Relaxed structures: P63/mmc NbSe2(0001) on Pnnm FeAs2(010)

3 cells of NbSe2(0001) on 2 of FeAs2(010), with [01-10] along [001]; the film is strained by +0.8% and −4.6% in the plane and +1.5% along its normal. The learned potential PET-MAD placed the film on the substrate, for up to three pairs of terminations. DFT then relaxed up to 6 Å on each side of the interface, with the rest of the substrate held and the rest of the film rigid, and the same atoms of each slab alone.

The interface (32 As, 16 Fe, 6 Nb and 12 Se atoms), relaxed in r2SCAN+rVV10:
66
Lattice="-5.7271 0 0 -2.8636 -5.2411 0 0 0 48" pbc="T T F"
As -5.724 -0.95 6.842
As -2.861 -0.95 6.842
Fe -4.296 -2.553 7.8
Fe -1.433 -2.553 7.8
As -5.722 -4.279 8.485
As -2.859 -4.279 8.485
As -4.294 -1.678 9.872
As -1.43 -1.678 9.872
Fe -5.724 -5.236 10.661
Fe -2.861 -5.236 10.661
As -7.157 -3.574 11.478
As -4.293 -3.574 11.478
As -5.727 -0.936 12.798
As -2.864 -0.936 12.798
Fe -4.295 -2.621 13.616
Fe -1.432 -2.621 13.616
As -5.727 -4.306 14.434
As -2.864 -4.306 14.434
As -4.295 -1.685 15.774
As -1.432 -1.685 15.774
Fe -2.864 0 16.592
Fe 0 0 16.592
As -7.159 -3.556 17.41
As -4.295 -3.556 17.41
As -5.727 -0.936 18.75
As -2.864 -0.936 18.75
Fe -4.295 -2.621 19.568
Fe -1.432 -2.621 19.568
As -5.727 -4.306 20.386
As -2.864 -4.306 20.386
As -4.295 -1.685 21.726
As -1.432 -1.685 21.726
Fe -2.864 0 22.544
Fe 0 0 22.544
As -7.159 -3.556 23.362
As -4.295 -3.556 23.362
As -5.731 -0.96 24.686
As -2.865 -0.955 24.695
Fe -7.162 -2.631 25.52
Fe -4.301 -2.633 25.521
As -5.734 -4.311 26.316
As -2.865 -4.317 26.3
As -4.294 -1.669 27.673
As -1.441 -1.697 27.697
Fe -5.749 -5.208 28.396
Fe -2.875 -5.224 28.361
As -4.298 -3.617 29.24
As -7.172 -3.611 29.311
Se -6.114 -1.784 31.741
Se -3.251 -0.057 31.752
Se -3.251 -3.521 31.852
Nb -5.227 -3.543 33.458
Nb -2.308 -1.768 33.463
Nb -5.2 -0.059 33.454
Se -3.268 -3.539 35.133
Se -3.272 -0.045 35.146
Se -6.124 -1.794 35.154
Se -6.983 -3.603 38.156
Se -4.119 -1.856 38.156
Se -1.255 -0.109 38.156
Nb -5.048 -3.604 39.828
Nb -2.184 -1.857 39.828
Nb -5.048 -0.11 39.828
Se -6.982 -3.603 41.523
Se -4.119 -1.856 41.523
Se -1.255 -0.109 41.523

The strained slab of P63/mmc NbSe2(0001) alone (6 Nb and 12 Se atoms), relaxed in r2SCAN+rVV10:
18
Lattice="-5.7271 0 0 -2.8636 -5.2411 0 0 0 23.04" pbc="T T F"
Se -3.252 -3.688 6.652
Se -6.115 -1.941 6.652
Se -3.253 -0.194 6.653
Nb -5.194 -3.684 8.344
Nb -2.328 -1.936 8.344
Nb -5.195 -0.187 8.345
Se -3.255 -3.686 10.02
Se -6.118 -1.939 10.02
Se -3.255 -0.193 10.019
Se -7.006 -3.69 12.99
Se -4.142 -1.943 12.99
Se -1.279 -0.196 12.99
Nb -5.071 -3.691 14.663
Nb -2.208 -1.944 14.663
Nb -5.071 -0.197 14.663
Se -7.006 -3.69 16.357
Se -4.142 -1.943 16.357
Se -1.279 -0.196 16.357
